Relaxed point defects in CuS3Er4 (Pm-3m)

Each is one defect in a periodic cell, named by the atoms that it adds and removes. Nearby atoms may have rearranged, and its site needn't be the most stable one. Unless it was free, the lattice is the bulk crystal's, which may come from another functional.

One Cu vacancy (Cu5Er24S18), relaxed in r2SCAN:
47
Lattice="-5.4963 -5.4963 5.4963 -5.4963 5.4963 5.4963 -16.4888 0 0" pbc="T T T"
Er -8.244 0 0
Cu -5.505 0 0.017
Er -2.833 0 0.007
S -16.485 -2.72 2.719
S -10.993 -2.748 2.748
Er -2.748 -2.748 2.748
S -13.773 0 2.722
Er -11.001 0 2.73
S -2.724 0 2.724
S -16.485 2.72 2.719
S -10.993 2.748 2.748
Er -2.748 2.748 2.748
Er -13.732 -2.755 2.757
S -5.5 -2.776 2.777
Er -16.497 0 2.838
S -8.249 0 2.751
Er -5.489 0 2.76
Er -13.732 2.755 2.757
S -5.5 2.776 2.777
S -19.265 -2.776 5.5
Er -16.496 -2.752 5.489
S -13.741 -2.75 5.496
Er -10.986 -2.752 5.504
S -8.216 -2.776 5.493
Er -5.496 -2.693 5.496
Er -19.246 0 5.487
Cu -16.495 0 5.516
Er -13.741 0 5.496
Cu -10.986 0 5.476
Er -8.235 0 5.506
Cu -5.496 0 5.496
Er -5.496 2.693 5.496
S -19.265 2.776 5.5
Er -16.496 2.752 5.489
S -13.741 2.75 5.496
Er -10.986 2.752 5.504
S -8.216 2.776 5.493
Er -13.75 -2.755 8.236
Er -21.992 0 8.232
S -19.232 0 8.241
Er -10.985 0 8.155
Er -13.75 2.755 8.236
Er -16.48 0 8.263
S -13.708 0 8.271
S -8.269 0 8.269
Er -24.649 0 10.986
Cu -21.977 0 10.975
